Relaxed structures: Fm-3m LaSe(100) on C2/m HgCdO2(11-1)

5 cells of LaSe(100) on 4 of HgCdO2(11-1), with [031] along [1-3-2]; the film is strained by +3.3% and −3.5% in the plane and +0.2% along its normal. The learned potential PET-MAD placed the film on the substrate, for up to three pairs of terminations. DFT then relaxed up to 6 Å on each side of the interface, with the rest of the substrate held and the rest of the film rigid, and the same atoms of each slab alone.

The interface (32 Cd, 32 Hg, 20 La, 64 O and 20 Se atoms), relaxed in r2SCAN+rVV10:
168
Lattice="6.5992 6.6349 0 -7.2888 6.6349 0 0 0 48" pbc="T T F"
O -5.101 5.25 7.423
O -1.629 5.25 7.423
O 1.843 5.25 7.423
O -1.974 11.884 7.423
Hg -5.25 7.175 7.794
Hg -1.778 7.175 7.794
Hg 1.694 7.175 7.794
Hg 5.166 7.175 7.794
Cd -3.352 3.952 7.921
Cd 0.12 3.952 7.921
Cd 3.592 3.952 7.921
Cd -0.224 10.587 7.921
O -1.594 2.471 8.228
O 1.878 2.471 8.228
O -1.939 9.106 8.228
O 1.533 9.106 8.228
O -3.344 4.143 10.194
O 0.128 4.143 10.194
O 3.6 4.143 10.194
O -0.217 10.778 10.194
Cd -1.611 2.713 10.59
Cd 1.861 2.713 10.59
Cd -1.955 9.348 10.59
Cd 1.517 9.348 10.59
Hg -3.518 6.043 10.665
Hg -0.046 6.043 10.665
Hg 3.426 6.043 10.665
Hg -0.391 12.678 10.665
O 0.124 1.307 11.132
O -3.693 7.942 11.132
O -0.221 7.942 11.132
O 3.251 7.942 11.132
O -1.609 3.066 12.866
O 1.863 3.066 12.866
O -1.954 9.7 12.866
O 1.518 9.7 12.866
Cd 0.129 1.651 13.429
Hg -5.252 4.968 13.429
Hg -1.78 4.968 13.429
Hg 1.692 4.968 13.429
Cd -3.688 8.286 13.429
Cd -0.216 8.286 13.429
Cd 3.256 8.286 13.429
Hg -2.124 11.603 13.429
O -5.422 6.871 13.993
O -1.95 6.871 13.993
O 1.522 6.871 13.993
O 4.994 6.871 13.993
O 0.136 2.072 15.698
O -3.681 8.707 15.698
O -0.209 8.707 15.698
O 3.263 8.707 15.698
Hg -3.507 3.974 16.262
Hg -0.035 3.974 16.262
Hg 3.437 3.974 16.262
Cd -5.415 7.292 16.262
Cd -1.943 7.292 16.262
Cd 1.529 7.292 16.262
Cd 5.001 7.292 16.262
Hg -0.38 10.609 16.262
O -3.677 5.877 16.825
O -0.205 5.877 16.825
O 3.267 5.877 16.825
O -0.55 12.512 16.825
O -5.408 7.713 18.531
O -1.936 7.713 18.531
O 1.536 7.713 18.531
O 5.008 7.713 18.531
Hg -1.762 2.981 19.094
Hg 1.71 2.981 19.094
Cd -3.671 6.298 19.094
Cd -0.198 6.298 19.094
Cd 3.273 6.298 19.094
Hg -2.107 9.616 19.094
Hg 1.365 9.616 19.094
Cd -0.543 12.933 19.094
O -1.933 4.883 19.658
O 1.539 4.883 19.658
O -2.277 11.518 19.658
O 1.194 11.518 19.658
O -7.136 6.72 21.364
O -3.664 6.72 21.364
O -0.192 6.72 21.364
O 3.28 6.72 21.364
Hg -0.017 1.987 21.927
Cd -5.398 5.305 21.927
Cd -1.926 5.305 21.927
Cd 1.546 5.305 21.927
Cd 5.018 5.305 21.927
Hg -3.834 8.622 21.927
Hg -0.362 8.622 21.927
Hg 3.11 8.622 21.927
O -3.66 3.89 22.49
O -0.188 3.89 22.49
O 3.284 3.89 22.49
O -0.533 10.525 22.49
O -5.397 5.556 24.243
O -2.012 5.711 24.227
O 5.101 5.693 24.23
O 1.534 5.818 24.206
Cd -0.224 4.328 24.627
Hg -5.535 7.5 24.636
Cd -3.672 4.224 24.74
Cd 3.277 4.388 24.706
Hg 4.819 7.596 24.739
Cd -0.515 10.833 24.717
Hg -2.075 7.601 24.887
O 1.588 2.8 25.043
Hg 1.368 7.646 25.023
O -2.048 2.835 25.406
O -2.176 9.538 25.496
O 1.188 9.567 25.785
O -0.224 4.428 26.791
O 3.082 4.774 26.981
Cd 1.616 3.202 27.188
Hg -6.737 6.14 27.325
Hg -3.718 6.368 27.274
Hg 4.109 6.771 27.605
Cd -2.621 10.097 27.572
Cd -1.678 2.929 27.652
Hg -0.238 6.054 27.872
Cd 0.824 9.593 27.935
O 0.35 2.283 28.657
O -2.371 4.764 28.764
O -0.006 7.702 29.002
O -3.766 8.848 29.111
O -1.05 10.359 29.105
O 2.573 9.05 29.228
La -1.984 8.28 30.246
La 2.061 7.232 30.303
La 1.464 2.608 30.414
La -3.018 4.039 30.607
La -0.823 11.961 30.607
Se -0.205 5.333 31.35
Se -1.514 1.381 31.356
Se 3.795 4.387 31.438
Se -4.642 6.591 31.355
Se 0.632 9.529 31.634
La -1.55 1.427 34.293
Se 1.17 2.74 34.286
Se -3.065 4.079 34.29
La 3.856 4.099 34.337
La -0.346 5.411 34.261
La -4.606 6.719 34.33
Se 2.337 6.757 34.328
Se -1.917 8.057 34.302
Se -0.725 12.057 34.302
La 0.799 9.391 34.447
Se -1.554 1.431 37.379
La 1.154 2.758 37.414
La -3.082 4.085 37.414
Se 3.863 4.085 37.379
Se -0.372 5.412 37.379
Se -4.608 6.739 37.379
La 2.336 6.739 37.414
La -1.9 8.066 37.414
Se 0.809 9.393 37.379
La -0.718 12.047 37.414
La -1.555 1.433 40.28
La 3.862 4.087 40.28
La -0.373 5.414 40.28
La -4.608 6.741 40.28
La 0.809 9.395 40.28
Se 1.154 2.76 40.571
Se -3.081 4.087 40.571
Se 2.336 6.741 40.571
Se -1.899 8.068 40.571
Se -0.717 12.049 40.571

The strained slab of Fm-3m LaSe(100) alone (20 La and 20 Se atoms), relaxed in r2SCAN+rVV10:
40
Lattice="6.5992 6.6349 0 -7.2888 6.6349 0 0 0 22.4" pbc="T T F"
Se 3.863 4.056 6.485
Se -0.373 5.383 6.485
Se -4.608 6.71 6.485
Se 5.045 8.037 6.485
Se 0.809 9.364 6.485
La 1.154 2.728 6.787
La -3.081 4.055 6.787
La 2.336 6.709 6.787
La -1.899 8.036 6.787
La -0.717 12.017 6.787
La 3.863 4.054 9.629
La -0.372 5.381 9.629
La -4.608 6.708 9.629
La 5.045 8.035 9.629
La 0.81 9.362 9.629
Se 1.155 2.727 9.717
Se -3.081 4.054 9.717
Se 2.336 6.708 9.717
Se -1.899 8.035 9.717
Se -0.717 12.016 9.717
La 1.155 2.725 12.724
La -3.08 4.052 12.724
Se 3.865 4.051 12.69
Se -0.371 5.378 12.69
Se -4.606 6.705 12.69
La 2.337 6.705 12.724
La -1.898 8.033 12.724
Se 5.046 8.032 12.69
Se 0.811 9.359 12.69
La -0.716 12.014 12.724
La 3.864 4.053 15.59
La -0.371 5.38 15.59
La -4.607 6.707 15.59
La 5.046 8.034 15.59
La 0.811 9.361 15.59
Se 1.156 2.726 15.881
Se -3.079 4.053 15.881
Se 2.338 6.707 15.881
Se -1.898 8.034 15.881
Se -0.716 12.015 15.881
